Relaxed surfaces of TlIn2GaO5 (P63/mmc)

Miller indices refer to the conventional cell with roughly a = 3.3 Å, c = 24.5 Å. A slab's termination, or an adsorbate's site, needn't be the most stable one. Unless it was free, the lattice is the bulk crystal's, which may come from another functional.

A (0001) slab (4 Ga, 8 In, 20 O and 4 Tl atoms), relaxed in r2SCAN with the first 26 atoms held:
36
Lattice="3.3077 0 0 0 5.7292 0 0 0 39.562" pbc="T T F"
O 0 0 11.511
O 1.654 2.865 11.511
Ga 0 0 13.491
O 0 1.91 13.491
Ga 1.654 2.865 13.491
O 1.654 4.774 13.491
O 0 0 15.47
O 1.654 2.865 15.47
In 1.654 0.955 16.543
In 0 3.819 16.543
O 0 1.91 17.658
O 1.654 4.774 17.658
Tl 0 0 19.781
Tl 1.654 2.865 19.781
O 1.654 0.955 21.904
O 0 3.819 21.904
In 0 1.91 23.019
In 1.654 4.774 23.019
O 0 0 24.092
O 1.654 2.865 24.092
Ga 0 0 26.072
O 1.654 0.955 26.072
Ga 1.654 2.865 26.072
O 0 3.819 26.072
O 0 0 28.051
O 1.654 2.865 28.051
Tl 0 0.216 7.567
O 1.654 4.841 9.291
O 0 1.855 9.355
In 0 3.802 10.374
In 1.654 0.969 10.5
In 0 1.896 29.062
In 1.654 4.792 29.188
O 1.654 1.01 30.207
O 0 3.753 30.271
Tl 1.654 2.649 31.995

A (10-11) slab (8 Ga, 16 In, 40 O and 8 Tl atoms), relaxed in r2SCAN with the first 29 atoms held:
72
Lattice="3.3077 0 0 1.6539 25.3246 0 0 0 26.2591" pbc="T T F"
O 1.654 9.635 10.992
Ga 3.308 18.102 10.995
In 3.308 2.353 11.124
O 3.308 20.069 11.219
In 1.654 14.961 11.598
Tl 3.308 24.352 11.706
In 3.308 8.419 11.815
O 1.654 3.311 12.194
In 1.654 21.027 12.289
Ga 1.654 5.278 12.418
O 3.308 13.746 12.421
O 1.654 7.245 12.642
O 3.308 1.029 12.895
O 3.308 17.886 12.892
Tl 1.654 11.528 13.13
O 3.308 5.17 13.367
O 3.308 22.027 13.364
O 1.654 15.812 13.617
O 3.308 9.311 13.838
Ga 1.654 17.778 13.841
In 1.654 2.029 13.97
O 1.654 19.745 14.065
In 3.308 14.637 14.445
Tl 1.654 24.028 14.553
In 1.654 8.095 14.661
O 3.308 2.987 15.04
In 3.308 20.703 15.135
Ga 3.308 4.954 15.264
O 1.654 13.421 15.267
Tl 1.654 13.199 7.084
O 3.308 2.143 7.209
O 1.654 15.527 7.373
O 3.308 17.936 7.931
In 1.654 3.214 7.961
Tl 3.308 0.141 8.245
O 3.308 10.091 8.153
O 3.308 4.571 8.332
Ga 1.654 18.659 8.301
O 1.654 20.52 8.339
In 3.308 15.664 8.64
In 1.654 9.164 8.931
In 3.308 21.308 9.478
Ga 3.308 5.838 9.636
O 3.308 7.647 9.576
O 1.654 14.079 9.585
O 1.654 1.92 9.774
Tl 3.308 12.122 10.121
O 1.654 18.204 10.141
O 1.654 22.347 10.445
O 1.654 5.414 10.516
O 3.308 16.153 10.735
O 3.308 6.921 15.442
O 1.654 0.518 15.451
O 1.654 17.636 15.701
O 1.654 4.865 16.081
O 1.654 21.399 16.254
Tl 3.308 11.086 16.557
Ga 3.308 17.446 16.633
O 3.308 15.595 16.725
In 3.308 1.672 16.91
O 1.654 8.812 16.853
In 1.654 14.131 17.316
In 3.308 7.543 17.502
O 3.308 18.974 17.616
O 1.654 1.224 18.042
Ga 1.654 4.652 17.974
O 3.308 13.137 18.024
O 3.308 3.851 18.119
In 1.654 20.417 18.185
Tl 3.308 23.853 18.166
O 1.654 6.478 18.392
O 3.308 21.415 18.922
